Relaxed structures from a DFT study of these cases:
- Cl on S's site with added H near the interface of amorphous HfO2 on monolayer MoS2
- Cl on S's site near the interface of amorphous HfO2 on monolayer MoS2

They can include metastable forms and reference structures, such as a clean host or a free molecule. Learned potentials proposed many of the starting structures, and made any amorphous part.

A periodic cell (ClH9Hf46Mo16O96S31, charge -1, net moment 1 μB), relaxed in r2SCAN+rVV10:
199
Lattice="12.6898 0 0 0 10.9897 0 0 0 19.6023" pbc="T T T"
S 7.671 1.446 1.407
S 1.361 1.406 1.528
S 9.304 4.141 1.512
S 12.463 4.134 1.516
S 2.899 4.177 1.506
S 6.125 4.192 1.463
S 1.351 6.911 1.485
S 7.701 6.937 1.459
S 10.883 6.888 1.452
S 4.499 6.954 1.522
S 2.946 9.687 1.516
S 6.101 9.714 1.534
S 9.315 9.724 1.501
S 12.494 9.672 1.474
S 4.515 1.417 1.592
S 10.87 1.408 1.565
Mo 7.685 3.235 3.047
Mo 4.53 3.331 2.997
Mo 6.125 6.02 3.028
Mo 9.28 6.007 3.021
Mo 12.457 5.987 3.043
Mo 1.359 8.73 3.047
Mo 10.93 8.715 3.007
Mo 7.706 8.756 3.023
Mo 2.881 0.489 3.111
Mo 12.49 0.468 3.082
Mo 6.215 0.579 3.075
Mo 9.158 0.593 3.072
Mo 1.348 3.235 3.1
Mo 10.877 3.26 3.094
Mo 2.929 6.003 3.061
Mo 4.511 8.767 3.078
S 9.312 9.656 4.533
S 10.832 1.393 4.641
S 2.972 4.171 4.628
S 6.111 4.193 4.591
S 9.265 4.19 4.609
S 12.457 4.186 4.637
S 1.35 6.901 4.613
S 4.542 6.918 4.601
S 7.708 6.937 4.578
S 10.857 6.908 4.572
S 2.913 9.625 4.636
S 12.473 9.613 4.589
S 6.154 9.68 4.606
S 1.312 1.408 4.659
S 7.68 1.504 4.735
Cl 4.497 1.285 4.927
H 8.979 10.118 6.618
H 11.377 7.349 6.797
H 5.03 1.239 7.118
H 8.999 3.408 7.128
O 2.498 1.975 7.292
H 6.302 5.447 7.288
O 11.923 10.64 7.306
O 9.151 10.73 7.349
O 12.059 2.558 7.408
O 12.149 7.449 7.375
Hf 10.73 1.16 7.455
O 6.706 6.29 7.54
O 1.606 4.711 7.637
O 3.664 6.556 7.621
O 5.372 3.807 7.795
O 8.93 2.863 7.934
O 1.845 9.662 7.945
O 4.257 9.773 7.874
O 5.196 1.092 8.067
Hf 2.901 0.369 8.336
Hf 3.621 4.665 8.252
Hf 1.046 2.828 8.375
O 11.028 4.946 8.355
Hf 12.588 9.211 8.418
O 7.552 8.922 8.478
Hf 0.11 5.776 8.565
Hf 3.245 8.131 8.637
Hf 6.746 2.678 8.673
Hf 5.979 10.112 8.82
O 1.308 7.434 9.084
O 7.426 0.645 9.201
O 1.024 1.04 9.293
Hf 7.203 6.966 9.264
O 10.409 0.724 9.387
O 9.134 6.424 9.412
O 10.691 8.84 9.42
Hf 9.084 10.047 9.375
O 2.98 3.186 9.596
Hf 9.625 4.397 9.612
O 7.466 4.463 9.563
O 5.301 8.039 9.56
O 0.599 4.221 9.945
O 3.702 5.542 10.133
O 3.156 0.155 10.315
O 12.163 6.524 10.428
O 0.454 9.648 10.357
O 5.942 2.536 10.472
O 11.104 3.185 10.599
O 5.752 10.545 10.73
O 3.06 8.262 10.767
O 8.428 8.518 10.846
O 8.515 2.624 10.913
Hf 10.2 7.343 10.954
O 6.5 6.208 11.121
Hf 1.137 0.485 11.213
Hf 0.875 7.876 11.187
Hf 10.277 1.543 11.277
Hf 4.612 6.935 11.313
O 8.83 10.921 11.281
Hf 7.055 1.038 11.401
Hf 2.897 4.003 11.431
O 10.241 5.33 11.398
Hf 6.819 4.144 11.576
Hf 12.181 4.669 11.654
Hf 4.023 10.161 11.857
O 1.492 5.476 11.954
O 1.77 2.282 12.083
O 11.639 8.238 12.127
O 12.012 0.733 12.158
O 4.857 4.25 12.261
O 5.24 8.59 12.473
O 2.071 10.24 12.497
Hf 8.24 9.281 12.756
O 4.57 0.619 13.003
O 6.857 2.422 13.009
O 8.191 4.655 13.022
O 9.275 7.382 12.989
O 1.509 7.89 13.046
O 3.748 6.547 13.142
O 7.123 10.869 13.168
O 9.785 1.694 13.258
O 12.31 3.573 13.367
O 9.942 9.826 13.493
O 2.76 4.033 13.665
O 12.191 6.146 13.653
Hf 1.776 6.077 14.004
Hf 11.159 0.36 14.123
Hf 1.32 2.59 14.144
Hf 11.049 7.94 14.069
O 6.018 5.947 14.168
Hf 8.527 3 14.295
Hf 5.031 7.751 14.337
Hf 4.624 4.476 14.446
Hf 8.054 6.277 14.39
O 7.185 8.306 14.387
Hf 1.594 9.45 14.399
Hf 5.898 0.876 14.456
O 12.244 9.599 14.527
O 1.711 0.538 14.659
O 3.553 9.095 14.829
O 4.769 2.493 15.1
O 9.997 6.162 15.13
Hf 11.562 4.777 15.182
O 12.435 1.752 15.327
O 0.932 4.565 15.328
O 10.186 3.26 15.441
O 1.337 7.535 15.387
O 7.511 1.776 15.542
O 7.802 4.523 15.493
O 3.425 5.834 15.47
O 5.697 10.286 15.658
O 10.171 0.528 15.787
O 9.934 8.698 15.856
O 2.248 2.595 16.097
O 11.982 6.54 16.425
O 5.24 7.786 16.35
O 7.854 6.916 16.459
O 5.282 4.502 16.558
Hf 7.082 8.872 16.615
O 1.633 9.674 16.637
Hf 1.272 0.717 16.711
Hf 3.899 9.516 16.849
Hf 11.216 2.078 17.032
Hf 4.222 2.466 17.077
Hf 10.166 7.111 17.118
O 8.075 10.522 17.11
O 11.822 4.077 17.151
O 3.337 0.527 17.269
Hf 1.216 3.984 17.3
Hf 7.207 5.058 17.327
Hf 0.815 7.731 17.265
O 12.066 0.114 17.375
Hf 3.801 5.994 17.45
Hf 10.248 10.184 17.351
Hf 7.723 1.528 17.541
O 1.62 5.925 17.838
O 3.052 7.915 17.778
O 5.776 1.592 17.892
O 11.589 8.472 17.921
O 0.531 2.204 17.992
O 3.244 4.005 18.019
O 7.861 3.419 18.09
O 5.649 9.379 18.133
O 9.746 1.24 18.168
O 9.158 5.651 18.206
O 8.922 8.514 18.223
O 5.673 6.055 18.478
H 9.519 4.924 18.73
H 5.843 10.117 18.728
H 5.815 6.69 19.192
H 8.816 8.433 19.181

A periodic cell (ClH9Hf46Mo16O96S31, charge -1, net moment 1 μB), relaxed in r2SCAN+rVV10:
199
Lattice="12.6898 0 0 0 10.9897 0 0 0 19.6023" pbc="T T T"
S 1.464 1.38 1.543
S 7.756 1.381 1.506
S 10.977 1.399 1.519
S 9.384 4.115 1.496
S 12.565 4.124 1.508
S 3.002 4.164 1.522
S 6.211 4.162 1.478
S 1.451 6.897 1.501
S 4.588 6.927 1.549
S 7.778 6.899 1.479
S 10.971 6.872 1.463
S 12.575 9.646 1.48
S 3.039 9.672 1.536
S 6.196 9.668 1.549
S 9.385 9.661 1.497
S 4.602 1.404 1.597
Mo 4.621 3.302 3.017
Mo 6.21 5.985 3.049
Mo 9.37 5.968 3.021
Mo 12.552 5.97 3.046
Mo 10.981 8.711 3.017
Mo 3.007 0.466 3.135
Mo 6.214 0.467 3.12
Mo 9.37 0.484 3.051
Mo 12.549 0.463 3.075
Mo 1.441 3.217 3.099
Mo 7.787 3.225 3.052
Mo 10.967 3.235 3.072
Mo 3.017 5.984 3.086
Mo 1.447 8.714 3.063
Mo 4.617 8.74 3.104
Mo 7.793 8.716 3.054
S 1.397 1.381 4.647
S 7.813 1.405 4.619
S 10.94 1.39 4.626
S 3.05 4.145 4.644
S 6.21 4.155 4.607
S 9.367 4.156 4.611
S 12.54 4.162 4.63
S 1.429 6.886 4.631
S 4.632 6.886 4.632
S 7.804 6.882 4.6
S 10.944 6.881 4.568
S 9.398 9.613 4.571
S 12.545 9.603 4.596
S 3.005 9.605 4.66
S 6.237 9.61 4.658
Cl 4.617 1.261 4.869
H 9.081 10.249 6.671
H 11.314 7.36 6.943
H 7.421 2.506 7.072
O 2.469 1.943 7.202
O 12.21 2.547 7.259
H 6.295 5.449 7.348
O 11.926 10.595 7.25
O 12.177 7.468 7.362
O 9.198 10.895 7.378
O 6.63 6.34 7.538
O 3.566 6.725 7.503
Hf 10.84 1.226 7.626
H 8.564 2.671 7.627
O 5.159 3.964 7.646
O 1.56 4.762 7.571
O 4.263 9.739 7.842
O 1.858 9.689 7.987
O 9.483 2.802 8.056
Hf 3.518 4.872 8.197
Hf 2.99 0.407 8.316
O 5.009 1.035 8.271
Hf 1.111 2.841 8.329
O 11.073 5.014 8.388
O 7.531 9.02 8.434
Hf 12.591 9.242 8.434
Hf 6.231 2.609 8.573
Hf 0.117 5.82 8.591
Hf 3.236 8.187 8.71
Hf 5.929 10.206 8.87
O 1.288 7.482 9.132
Hf 7.172 7.104 9.22
O 7.417 0.68 9.261
O 1.019 1.103 9.301
O 9.043 6.381 9.393
O 10.641 8.794 9.372
Hf 9.081 10.094 9.39
O 10.578 0.617 9.514
O 3.029 3.252 9.505
O 7.442 4.254 9.464
Hf 9.578 4.336 9.527
O 5.263 8.076 9.607
O 0.711 4.253 9.991
O 3.557 5.7 10.061
O 3.106 0.117 10.324
O 12.137 6.533 10.45
O 0.399 9.68 10.384
O 5.854 2.537 10.584
O 11.139 3.174 10.557
O 8.392 8.542 10.811
O 5.729 10.573 10.798
Hf 10.148 7.313 10.908
O 3.042 8.263 10.875
O 6.511 6.201 11.006
O 8.542 2.661 11.08
Hf 1.113 0.494 11.205
Hf 0.84 7.898 11.216
Hf 10.283 1.572 11.325
Hf 2.752 4.059 11.326
O 8.85 10.937 11.299
Hf 7.058 1.087 11.385
O 10.204 5.309 11.373
Hf 4.612 6.855 11.371
Hf 6.813 4.153 11.476
Hf 12.133 4.682 11.631
Hf 3.985 10.112 11.845
O 1.73 2.324 12.05
O 1.44 5.566 11.968
O 4.785 4.506 12.138
O 11.569 8.25 12.113
O 12.018 0.769 12.238
O 5.274 8.562 12.457
O 2.024 10.255 12.516
Hf 8.213 9.317 12.73
O 6.765 2.471 13.039
O 8.123 4.705 13.013
O 9.218 7.402 12.963
O 4.457 0.535 13.094
O 1.424 7.922 13.09
O 3.707 6.626 13.242
O 7.105 10.915 13.158
O 9.781 1.699 13.315
O 12.268 3.605 13.36
O 9.903 9.844 13.518
O 2.729 4.058 13.604
O 12.146 6.178 13.676
Hf 1.736 6.103 14.014
Hf 11.003 7.962 14.037
Hf 1.285 2.619 14.118
Hf 11.139 0.365 14.153
Hf 8.485 3.037 14.242
O 5.978 6.013 14.187
Hf 5.037 7.841 14.346
Hf 5.846 0.905 14.417
Hf 4.579 4.53 14.383
Hf 8.021 6.301 14.374
O 7.188 8.355 14.406
Hf 1.56 9.48 14.41
O 12.205 9.591 14.567
O 1.661 0.565 14.668
O 3.519 9.123 14.849
O 4.745 2.557 15.071
O 9.964 6.213 15.129
Hf 11.52 4.803 15.181
O 12.407 1.789 15.342
O 0.891 4.572 15.31
O 1.345 7.549 15.422
O 7.494 1.809 15.514
O 10.139 3.3 15.454
O 7.787 4.549 15.49
O 3.347 5.75 15.511
O 5.694 10.29 15.636
O 10.143 0.56 15.827
O 9.871 8.75 15.892
O 2.236 2.624 16.083
O 11.954 6.558 16.449
O 5.217 7.812 16.38
O 7.818 6.946 16.471
O 5.268 4.525 16.578
Hf 7.072 8.917 16.594
Hf 1.255 0.751 16.714
O 1.608 9.704 16.667
Hf 3.869 9.535 16.855
Hf 11.191 2.113 17.033
Hf 4.214 2.509 17.045
Hf 10.132 7.143 17.105
O 11.803 4.102 17.161
O 8.048 10.557 17.185
O 3.325 0.561 17.265
Hf 1.201 4.011 17.28
Hf 7.174 5.086 17.308
Hf 0.789 7.748 17.273
O 12.044 0.154 17.41
Hf 3.777 6.003 17.446
Hf 10.228 10.213 17.374
Hf 7.724 1.585 17.476
O 3.038 7.934 17.811
O 5.774 1.605 17.871
O 1.595 5.941 17.87
O 11.561 8.502 17.941
O 0.532 2.241 18.009
O 3.227 4.014 18.041
O 7.811 3.46 18.132
O 5.623 9.482 18.139
O 9.72 1.306 18.2
O 9.146 5.679 18.217
O 8.894 8.523 18.255
O 5.652 6.096 18.505
H 5.817 10.357 18.51
H 9.523 4.891 18.626
H 5.813 6.891 19.028
H 8.752 8.324 19.186

A periodic cell (ClH9Hf46Mo16O96S31, charge -1, net moment 1 μB), relaxed in r2SCAN+rVV10:
199
Lattice="12.6898 0 0 0 10.9897 0 0 0 19.6023" pbc="T T T"
S 7.86 1.422 1.442
S 1.545 1.405 1.536
S 11.062 1.422 1.485
S 9.448 4.135 1.488
S 12.649 4.147 1.505
S 6.228 4.156 1.537
S 1.536 6.91 1.52
S 7.832 6.885 1.487
S 11.044 6.882 1.458
S 6.265 9.625 1.503
S 3.115 9.69 1.548
S 9.46 9.665 1.472
S 12.656 9.658 1.471
S 4.675 1.426 1.6
S 3.12 4.163 1.581
S 4.655 6.934 1.578
Mo 6.33 0.462 2.998
Mo 9.449 0.509 3.007
Mo 7.852 3.243 3.047
Mo 9.442 5.979 3.02
Mo 12.623 5.988 3.048
Mo 7.861 8.723 3.034
Mo 11.054 8.728 3.002
Mo 3.074 0.501 3.138
Mo 12.615 0.486 3.057
Mo 1.516 3.238 3.106
Mo 11.038 3.245 3.055
Mo 4.681 3.271 3.147
Mo 3.092 6.002 3.122
Mo 6.267 5.996 3.084
Mo 1.519 8.741 3.07
Mo 4.687 8.757 3.114
S 9.465 9.642 4.539
S 1.448 1.398 4.644
S 7.867 1.398 4.577
S 10.997 1.402 4.602
S 6.312 4.177 4.644
S 9.442 4.164 4.602
S 12.599 4.175 4.626
S 1.486 6.916 4.643
S 7.883 6.91 4.604
S 11.011 6.904 4.561
S 12.606 9.631 4.588
S 6.31 9.668 4.631
S 3.083 4.186 4.689
S 4.702 6.919 4.666
S 3.08 9.641 4.665
Cl 4.574 1.482 4.871
H 9.046 10.249 6.666
H 11.298 7.363 6.946
H 7.396 2.485 7.07
O 2.441 1.944 7.222
O 12.184 2.545 7.267
O 11.905 10.591 7.252
H 6.271 5.444 7.359
O 12.159 7.469 7.37
O 9.177 10.887 7.377
O 6.614 6.334 7.538
O 3.544 6.717 7.509
Hf 10.816 1.221 7.625
H 8.54 2.662 7.627
O 5.136 3.959 7.647
O 1.537 4.758 7.58
O 4.24 9.737 7.847
O 1.837 9.686 7.994
O 9.458 2.8 8.055
Hf 3.494 4.864 8.206
Hf 2.965 0.406 8.327
O 4.985 1.032 8.273
Hf 1.08 2.839 8.345
O 11.052 5.011 8.393
O 7.509 9.015 8.438
Hf 12.57 9.243 8.441
Hf 6.21 2.604 8.575
Hf 0.095 5.819 8.598
Hf 3.215 8.181 8.715
Hf 5.907 10.201 8.872
O 1.267 7.479 9.14
Hf 7.149 7.099 9.223
O 7.394 0.676 9.263
O 0.989 1.098 9.312
O 9.021 6.378 9.397
O 10.619 8.792 9.377
Hf 9.058 10.089 9.392
O 10.553 0.615 9.514
O 3.005 3.249 9.518
O 7.418 4.251 9.466
Hf 9.556 4.332 9.529
O 5.241 8.071 9.61
O 0.688 4.253 10
O 3.535 5.696 10.068
O 3.082 0.118 10.334
O 0.377 9.677 10.393
O 12.114 6.531 10.456
O 5.832 2.533 10.586
O 11.116 3.171 10.561
O 8.369 8.539 10.814
O 5.705 10.569 10.8
Hf 10.124 7.31 10.913
O 3.021 8.261 10.88
O 6.488 6.197 11.01
O 8.519 2.658 11.082
Hf 1.089 0.491 11.215
Hf 0.818 7.896 11.223
Hf 10.259 1.568 11.328
Hf 2.73 4.058 11.337
O 8.828 10.933 11.301
Hf 7.035 1.083 11.388
O 10.18 5.305 11.377
Hf 4.59 6.853 11.378
Hf 6.791 4.149 11.48
Hf 12.109 4.68 11.638
Hf 3.963 10.11 11.851
O 1.417 5.564 11.976
O 1.706 2.322 12.059
O 4.763 4.501 12.146
O 11.545 8.247 12.119
O 11.993 0.766 12.243
O 5.253 8.56 12.462
O 2.003 10.252 12.524
Hf 8.188 9.314 12.733
O 6.744 2.467 13.043
O 8.099 4.702 13.019
O 9.195 7.399 12.966
O 4.435 0.534 13.099
O 1.401 7.92 13.096
O 3.685 6.625 13.249
O 7.082 10.912 13.162
O 9.756 1.697 13.319
O 12.245 3.604 13.367
O 9.879 9.842 13.522
O 2.706 4.056 13.612
O 12.122 6.176 13.682
Hf 1.713 6.102 14.021
Hf 10.978 7.961 14.042
Hf 1.261 2.618 14.125
Hf 11.114 0.362 14.158
Hf 8.461 3.034 14.248
O 5.954 6.012 14.195
Hf 5.824 0.904 14.422
Hf 4.556 4.528 14.391
Hf 7.997 6.299 14.379
Hf 5.016 7.841 14.352
O 7.166 8.352 14.411
Hf 1.536 9.478 14.416
O 12.181 9.589 14.572
O 1.639 0.564 14.675
O 3.494 9.119 14.854
O 4.722 2.554 15.079
O 9.939 6.212 15.135
Hf 11.496 4.802 15.188
O 12.383 1.786 15.347
O 0.867 4.571 15.318
O 1.32 7.547 15.429
O 7.47 1.809 15.523
O 10.116 3.298 15.459
O 7.762 4.546 15.496
O 3.321 5.748 15.518
O 5.671 10.284 15.634
O 10.119 0.558 15.832
O 9.844 8.751 15.898
O 2.212 2.624 16.091
O 5.194 7.81 16.388
O 11.928 6.559 16.455
O 7.793 6.944 16.475
O 5.241 4.522 16.584
Hf 7.05 8.918 16.599
Hf 1.231 0.75 16.72
O 1.583 9.702 16.673
Hf 3.844 9.532 16.86
Hf 11.169 2.112 17.037
Hf 4.189 2.508 17.053
Hf 10.105 7.144 17.11
O 11.779 4.102 17.167
O 8.023 10.559 17.191
O 3.301 0.559 17.27
Hf 1.176 4.01 17.288
Hf 7.149 5.086 17.312
Hf 0.762 7.748 17.279
O 12.02 0.152 17.415
Hf 10.202 10.213 17.381
Hf 7.701 1.586 17.487
Hf 3.752 6.002 17.453
O 3.014 7.933 17.818
O 5.749 1.601 17.877
O 1.567 5.941 17.878
O 11.532 8.502 17.947
O 0.507 2.24 18.015
O 7.782 3.462 18.143
O 3.2 4.013 18.052
O 5.595 9.495 18.137
O 9.699 1.308 18.204
O 9.123 5.676 18.218
O 8.86 8.521 18.257
O 5.626 6.087 18.515
H 5.788 10.376 18.494
H 9.501 4.889 18.629
H 5.788 6.878 19.043
H 8.714 8.331 19.189

A periodic cell (ClH9Hf46Mo16O96S31, charge -1, net moment 1 μB), relaxed in r2SCAN+rVV10:
199
Lattice="12.6898 0 0 0 10.9897 0 0 0 19.6023" pbc="T T T"
S 5.888 4.161 1.424
S 1.168 1.376 1.533
S 7.546 1.368 1.494
S 2.765 4.109 1.527
S 9.16 4.131 1.464
S 12.299 4.109 1.518
S 1.184 6.885 1.483
S 4.326 6.907 1.493
S 7.531 6.905 1.465
S 10.717 6.884 1.466
S 2.771 9.654 1.508
S 12.294 9.66 1.495
S 4.393 1.347 1.608
S 10.687 1.381 1.59
S 5.94 9.681 1.564
S 9.111 9.695 1.551
Mo 7.484 3.258 2.904
Mo 4.399 3.256 3.05
Mo 5.937 5.972 3.014
Mo 9.117 5.969 3.012
Mo 12.293 5.965 3.042
Mo 1.182 8.71 3.047
Mo 10.723 8.701 3.034
Mo 2.705 0.468 3.088
Mo 12.291 0.463 3.111
Mo 1.187 3.207 3.1
Mo 10.701 3.233 3.091
Mo 2.768 5.964 3.052
Mo 4.34 8.71 3.068
Mo 7.519 8.701 3.059
Mo 6.084 0.491 3.157
Mo 9.06 0.5 3.166
S 2.81 4.146 4.621
S 5.994 4.136 4.578
S 9.037 4.12 4.562
S 12.289 4.167 4.631
S 1.19 6.875 4.603
S 4.368 6.864 4.598
S 7.529 6.86 4.575
S 10.689 6.862 4.582
S 2.749 9.609 4.622
S 5.943 9.578 4.64
S 9.128 9.558 4.594
S 12.294 9.586 4.604
S 1.159 1.383 4.668
S 10.695 1.4 4.677
Cl 4.366 1.381 4.786
S 7.533 1.224 4.991
H 7.503 0.12 5.839
H 9.169 10.04 6.694
H 11.358 7.442 6.886
H 9.031 3.385 7.13
O 2.53 2.04 7.229
O 11.988 10.701 7.29
O 12.104 2.598 7.362
H 6.334 5.44 7.397
O 12.195 7.524 7.364
O 9.26 10.724 7.371
Hf 10.776 1.207 7.531
O 1.636 4.773 7.617
O 6.73 6.312 7.562
O 3.683 6.634 7.636
O 5.367 3.88 7.79
O 4.349 9.802 7.822
O 8.984 2.82 7.923
O 1.95 9.785 7.986
Hf 3.14 0.523 8.321
O 5.214 1.096 8.251
Hf 1.089 2.862 8.344
Hf 3.639 4.742 8.265
O 11.061 4.998 8.351
Hf 0.011 9.296 8.411
O 7.606 8.976 8.487
Hf 6.637 2.598 8.642
Hf 0.144 5.831 8.561
Hf 3.297 8.23 8.643
Hf 6.024 10.215 8.843
O 1.34 7.514 9.069
O 7.548 0.673 9.23
O 1.092 1.124 9.308
Hf 7.242 7.044 9.263
O 10.503 0.731 9.439
O 9.155 6.438 9.426
O 10.758 8.852 9.421
Hf 9.149 10.061 9.409
O 3.029 3.209 9.581
O 7.514 4.416 9.557
Hf 9.648 4.405 9.604
O 5.338 8.094 9.581
O 0.643 4.269 9.912
O 3.741 5.569 10.153
O 3.217 0.189 10.326
O 12.23 6.552 10.443
O 0.49 9.709 10.368
O 5.998 2.542 10.512
O 11.169 3.202 10.577
O 3.1 8.301 10.774
O 5.838 10.582 10.778
Hf 10.257 7.357 10.945
O 8.488 8.544 10.857
O 8.603 2.661 11.002
O 6.544 6.233 11.1
Hf 1.212 0.528 11.196
Hf 0.92 7.935 11.181
Hf 10.357 1.578 11.313
Hf 4.662 6.976 11.305
O 8.92 10.941 11.317
Hf 7.151 1.073 11.423
Hf 2.973 4.015 11.435
O 10.297 5.343 11.383
Hf 6.887 4.169 11.552
Hf 12.243 4.685 11.632
Hf 4.084 10.197 11.859
O 1.553 5.465 11.963
O 1.835 2.316 12.091
O 11.687 8.27 12.132
O 12.094 0.773 12.197
O 4.923 4.27 12.269
O 5.29 8.614 12.486
O 2.125 10.26 12.497
Hf 8.309 9.311 12.765
O 6.908 2.446 13.035
O 8.243 4.691 13.03
O 9.332 7.405 12.993
O 1.558 7.906 13.04
O 4.591 0.633 13.053
O 3.805 6.569 13.145
O 7.186 10.895 13.185
O 9.857 1.71 13.297
O 12.361 3.598 13.365
O 10.007 9.847 13.52
O 2.829 4.048 13.676
O 12.248 6.172 13.655
Hf 1.838 6.094 13.994
Hf 11.234 0.375 14.137
Hf 1.375 2.615 14.14
Hf 11.111 7.957 14.067
O 6.076 5.974 14.186
Hf 8.588 3.032 14.286
Hf 5.083 7.77 14.337
Hf 4.689 4.493 14.441
Hf 8.112 6.303 14.392
O 7.244 8.334 14.394
Hf 1.657 9.473 14.389
Hf 5.953 0.906 14.454
O 12.308 9.607 14.55
O 1.761 0.561 14.665
O 3.612 9.12 14.837
O 4.839 2.526 15.122
O 10.054 6.188 15.135
Hf 11.622 4.801 15.175
O 12.497 1.78 15.342
O 0.992 4.585 15.323
O 1.415 7.554 15.383
O 7.578 1.809 15.546
O 10.242 3.29 15.457
O 7.866 4.548 15.507
O 3.489 5.851 15.475
O 5.763 10.318 15.667
O 10.238 0.552 15.805
O 9.984 8.728 15.873
O 2.316 2.618 16.102
O 12.044 6.571 16.414
O 5.302 7.819 16.357
O 7.913 6.95 16.47
O 5.342 4.527 16.585
Hf 7.143 8.908 16.596
O 1.694 9.699 16.642
Hf 1.333 0.742 16.714
Hf 3.958 9.54 16.848
Hf 11.277 2.111 17.036
Hf 4.285 2.488 17.09
Hf 10.228 7.133 17.116
O 8.135 10.548 17.148
O 11.888 4.109 17.155
O 3.395 0.552 17.283
Hf 1.281 4.009 17.293
Hf 7.257 5.089 17.328
Hf 0.88 7.755 17.253
O 12.127 0.146 17.402
Hf 10.314 10.207 17.353
Hf 7.788 1.565 17.524
Hf 3.861 6.018 17.45
O 1.682 5.949 17.844
O 3.118 7.941 17.788
O 5.84 1.593 17.904
O 11.662 8.492 17.925
O 0.599 2.237 18.003
O 3.306 4.028 18.039
O 7.869 3.451 18.134
O 5.716 9.428 18.138
O 9.799 1.295 18.18
O 9.221 5.669 18.206
O 9.011 8.534 18.247
O 5.731 6.12 18.489
H 5.911 10.245 18.619
H 9.582 4.924 18.701
H 5.901 6.865 19.077
H 8.885 8.425 19.197
